Relaxed structures from a DFT study of RuO4 adsorbed on 4H-SiC(0001), with one H on each top Si atom

They can include metastable forms and reference structures, such as a clean host or a free molecule. Learned potentials proposed many of the starting structures, and made any amorphous part.

A slab (C48H24O4RuSi48), relaxed in r2SCAN+rVV10 with the first 36 atoms held:
125
Lattice="10.6518 0 0 -5.3259 9.2248 0 0 0 28" pbc="T T F"
H 0 0 5
H 5.326 0 5
H 2.663 1.537 5
H 7.989 1.537 5
H 0 3.075 5
H 5.326 3.075 5
H -2.663 4.612 5
H 2.663 4.612 5
H 0 6.15 5
H 5.326 6.15 5
H -2.663 7.687 5
H 2.663 7.687 5
C 0 0 6.098
C 5.326 0 6.098
C 2.663 1.537 6.098
C 7.989 1.537 6.098
C 0 3.075 6.098
C 5.326 3.075 6.098
C -2.663 4.612 6.098
C 2.663 4.612 6.098
C 0 6.15 6.098
C 5.326 6.15 6.098
C -2.663 7.687 6.098
C 2.663 7.687 6.098
Si 3.551 0 6.729
Si 8.877 0 6.729
Si 0.888 1.537 6.729
Si 6.213 1.537 6.729
Si -1.775 3.075 6.729
Si 3.551 3.075 6.729
Si 0.888 4.612 6.729
Si 6.213 4.612 6.729
Si -1.775 6.15 6.729
Si 3.551 6.15 6.729
Si -4.438 7.687 6.729
Si 0.888 7.687 6.729
C 0.886 1.541 8.617
C 6.213 1.536 8.616
C -1.776 3.076 8.62
C 3.551 3.075 8.614
C 0.887 4.613 8.62
C 6.216 4.612 8.617
C -1.774 6.149 8.619
C 3.552 6.149 8.616
C -4.437 7.688 8.617
C 0.887 7.685 8.618
C -1.776 9.223 8.616
C 3.55 9.224 8.614
Si -0.001 0.001 9.241
Si 2.663 1.538 9.24
Si 7.989 1.535 9.244
Si 5.327 3.075 9.242
Si 2.664 4.613 9.244
Si 5.329 6.149 9.244
Si -2.662 7.685 9.249
Si 2.662 7.686 9.244
Si 0 9.222 9.245
Si -0.003 3.08 9.252
Si -2.66 4.614 9.253
Si -0.002 6.149 9.254
C -0.001 0.001 11.119
C 2.662 1.538 11.118
C 7.989 1.534 11.125
C -0.005 3.083 11.145
C 5.327 3.074 11.122
C -2.66 4.614 11.143
C 2.665 4.612 11.126
C -0.003 6.149 11.145
C 5.33 6.148 11.126
C -2.661 7.685 11.136
C 2.663 7.684 11.124
C 0 9.222 11.126
Si 4.438 1.536 11.75
Si 1.774 0 11.754
Si 9.761 1.532 11.759
Si 1.78 3.074 11.752
Si 7.1 3.069 11.762
Si -0.893 4.624 11.802
Si 4.441 4.612 11.759
Si 1.777 6.149 11.769
Si 7.1 6.149 11.774
Si -0.885 7.689 11.778
Si 4.44 7.686 11.751
Si 1.775 9.221 11.761
C 4.432 1.537 13.634
C 1.784 3.068 13.646
C 7.09 3.06 13.644
C 4.446 7.688 13.631
C -3.551 9.223 13.633
C 9.765 1.524 13.655
C -0.894 4.582 13.707
C 4.438 4.61 13.65
C 7.094 6.149 13.675
C 1.785 6.151 13.655
C -0.883 7.701 13.674
C 1.777 9.221 13.651
Si 2.668 1.522 14.248
Si 0.018 3.042 14.205
Si 5.329 0.019 14.266
Si 7.984 1.531 14.276
Si 5.314 3.064 14.266
Si 2.665 4.614 14.264
Si 7.925 4.601 14.298
Si 5.312 6.155 14.264
Si -2.663 7.692 14.295
Si 2.683 7.692 14.272
Si -5.317 9.21 14.262
Si 0.041 6.226 14.352
H 2.663 1.529 15.743
H 5.322 0.072 15.755
H 7.982 1.509 15.761
H 5.266 3.033 15.751
H 2.677 4.578 15.756
H 5.283 6.172 15.756
H 2.767 7.731 15.752
H -2.732 7.802 15.77
H -5.31 9.196 15.751
O -0.013 3.111 15.899
O 7.595 4.328 15.976
O 0.536 6.514 16.019
Ru -1.062 5.097 16.069
H 0.836 3.086 16.356
H 7.299 5.075 16.537
H 0.001 7.109 16.586
O -1.729 6.221 17.222
